Relaxed structures: P4/nmm CuMnAs(110) on Cmcm BaPdS2(110)

1 cell of CuMnAs(110) on 1 of BaPdS2(110), with [1-10] along [001]; the film is strained by +4.9% and +0.8% in the plane and −3.1% along its normal. The learned potential PET-MAD placed the film on the substrate, for up to three pairs of terminations. DFT then relaxed up to 6 Å on each side of the interface, with the rest of the substrate held and the rest of the film rigid, and the same atoms of each slab alone.

The interface (10 As, 8 Ba, 10 Cu, 10 Mn, 8 Pd and 16 S atoms), relaxed in r2SCAN+rVV10:
62
Lattice="5.6048 0 0 0 6.3187 0 0 0 48" pbc="T T F"
S 4.204 4.353 7.007
Ba 4.206 1.13 7.216
S 1.404 6.271 8.038
Pd 0.011 4.503 8.883
Pd 2.798 4.508 8.887
S 4.206 2.796 9.755
S 1.402 4.587 10.835
Ba 1.404 1.384 10.939
Ba 4.204 4.122 12.643
S 4.204 0.945 12.733
S 1.401 2.681 13.836
Pd 0 0.95 14.643
Pd 2.802 0.95 14.643
S 4.204 5.538 15.449
S 1.401 0.955 16.552
Ba 1.401 4.097 16.642
Ba 4.204 0.487 18.363
S 4.204 3.629 18.453
S 1.401 5.365 19.556
Pd 0 3.634 20.363
Pd 2.802 3.634 20.363
S 4.204 1.904 21.169
S 1.401 3.639 22.272
Ba 1.401 0.463 22.362
Ba 4.198 3.148 24
S 4.199 6.226 24.822
S 1.391 2.219 25.03
Pd 2.811 0.983 26.515
Pd 5.592 0.974 26.523
Ba 1.413 4.487 27.095
S 1.406 1.629 28.299
S 4.215 4.912 28.345
Cu 2.927 0.257 29.317
Cu 5.503 0.251 29.324
Mn 4.214 4.356 30.645
As 4.214 1.845 30.7
Mn 1.413 2.316 30.666
As 1.413 4.862 30.663
Cu 0.011 0.169 31.941
Cu 2.813 0.169 31.94
Mn 4.214 2.308 33.221
Mn 1.413 4.354 33.205
As 1.412 1.821 33.264
As 4.215 4.833 33.258
Cu 0.011 0.166 34.533
Cu 2.814 0.166 34.533
As 4.215 1.834 35.826
Mn 1.413 2.312 35.826
Mn 4.215 4.338 35.826
As 1.413 4.816 35.826
Cu 0.011 0.166 37.12
Cu 2.814 0.166 37.12
As 1.413 1.834 38.413
Mn 4.215 2.312 38.413
Mn 1.413 4.338 38.413
As 4.215 4.816 38.413
Cu 0.011 0.166 39.706
Cu 2.814 0.166 39.706
As 4.215 1.834 40.999
Mn 1.413 2.312 40.999
Mn 4.215 4.338 40.999
As 1.413 4.816 40.999

The strained slab of P4/nmm CuMnAs(110) alone (10 As, 10 Cu and 10 Mn atoms), relaxed in r2SCAN+rVV10:
30
Lattice="5.6048 0 0 0 6.3187 0 0 0 25.6" pbc="T T F"
Cu 0.011 0.177 7.221
Cu 2.813 0.176 7.221
As 4.214 1.862 8.009
As 1.412 4.81 8.009
Mn 1.413 2.271 8.235
Mn 4.215 4.401 8.236
Cu 0.013 0.176 9.664
Cu 2.814 0.176 9.664
As 1.414 1.853 10.845
Mn 4.216 2.296 10.785
Mn 1.414 4.375 10.786
As 4.216 4.819 10.845
Cu 0.014 0.176 12.153
Cu 2.816 0.176 12.153
As 4.217 1.845 13.447
Mn 1.415 2.323 13.447
Mn 4.217 4.348 13.447
As 1.415 4.827 13.447
Cu 0.014 0.176 14.74
Cu 2.816 0.176 14.74
As 1.415 1.845 16.033
Mn 4.217 2.323 16.033
Mn 1.415 4.348 16.033
As 4.217 4.827 16.033
Cu 0.014 0.176 17.326
Cu 2.816 0.176 17.326
As 4.217 1.845 18.619
Mn 1.415 2.323 18.619
Mn 4.217 4.348 18.619
As 1.415 4.827 18.619

The interface (10 As, 8 Ba, 10 Cu, 10 Mn, 8 Pd and 16 S atoms), relaxed in r2SCAN+rVV10:
62
Lattice="5.6048 0 0 0 6.3187 0 0 0 50.4" pbc="T T F"
S 4.204 4.353 7.677
Ba 4.206 1.13 7.886
S 1.404 6.271 8.707
Pd 0.011 4.503 9.553
Pd 2.798 4.508 9.557
S 4.206 2.796 10.425
S 1.402 4.587 11.505
Ba 1.404 1.384 11.609
Ba 4.204 4.122 13.313
S 4.204 0.945 13.403
S 1.401 2.681 14.506
Pd 0 0.95 15.312
Pd 2.802 0.95 15.312
S 4.204 5.538 16.119
S 1.401 0.955 17.222
Ba 1.401 4.097 17.312
Ba 4.204 0.487 19.033
S 4.204 3.629 19.123
S 1.401 5.365 20.226
Pd 0 3.634 21.033
Pd 2.802 3.634 21.033
S 4.204 1.904 21.839
S 1.401 3.639 22.942
Ba 1.401 0.463 23.032
Ba 4.187 3.213 24.647
S 4.173 0.038 25.209
S 1.372 2.107 25.821
Pd 2.798 0.7 27.1
Pd 5.545 0.701 27.099
Ba 1.369 4.227 28.172
S 4.171 5.536 28.44
S 1.368 1.298 28.827
Mn 4.17 5.62 30.946
As 4.169 1.847 31.046
Mn 1.366 1.247 31.178
As 1.366 5.058 31.233
Cu 2.812 3.429 32.323
Cu 5.525 3.43 32.323
Mn 4.168 1.32 33.584
As 1.366 1.823 33.714
As 4.168 5.11 33.672
Mn 1.365 5.605 33.672
Cu 2.788 3.459 34.954
Cu 5.548 3.459 34.954
Mn 1.365 1.296 36.242
As 4.168 1.774 36.242
As 1.365 5.111 36.242
Mn 4.168 5.589 36.242
Cu 2.767 3.442 37.535
Cu 5.569 3.442 37.535
Mn 4.168 1.296 38.828
As 1.365 1.774 38.828
As 4.168 5.111 38.828
Mn 1.365 5.589 38.828
Cu 2.767 3.442 40.122
Cu 5.569 3.442 40.122
Mn 1.365 1.296 41.415
As 4.168 1.774 41.415
As 1.365 5.111 41.415
Mn 4.168 5.589 41.415
Cu 2.767 3.442 42.708
Cu 5.569 3.442 42.708

The strained slab of P4/nmm CuMnAs(110) alone (10 As, 10 Cu and 10 Mn atoms), relaxed in r2SCAN+rVV10:
30
Lattice="5.6048 0 0 0 6.3187 0 0 0 25.6" pbc="T T F"
As 4.169 1.823 6.946
As 1.367 5.087 6.946
Mn 1.366 1.27 7.107
Mn 4.171 5.642 7.108
Cu 2.768 3.455 8.179
Cu 5.57 3.455 8.179
Mn 4.169 1.318 9.494
Mn 1.366 5.592 9.494
As 1.366 1.83 9.63
As 4.168 5.081 9.63
Cu 2.766 3.456 10.864
Cu 5.569 3.455 10.864
Mn 1.364 1.309 12.153
As 4.167 1.787 12.153
As 1.364 5.124 12.153
Mn 4.167 5.602 12.153
Cu 2.765 3.455 13.447
Cu 5.568 3.455 13.447
Mn 4.167 1.309 14.74
As 1.364 1.787 14.74
As 4.167 5.124 14.74
Mn 1.364 5.602 14.74
Cu 2.765 3.455 16.033
Cu 5.568 3.455 16.033
Mn 1.364 1.309 17.326
As 4.167 1.787 17.326
As 1.364 5.124 17.326
Mn 4.167 5.602 17.326
Cu 2.765 3.455 18.619
Cu 5.568 3.455 18.619
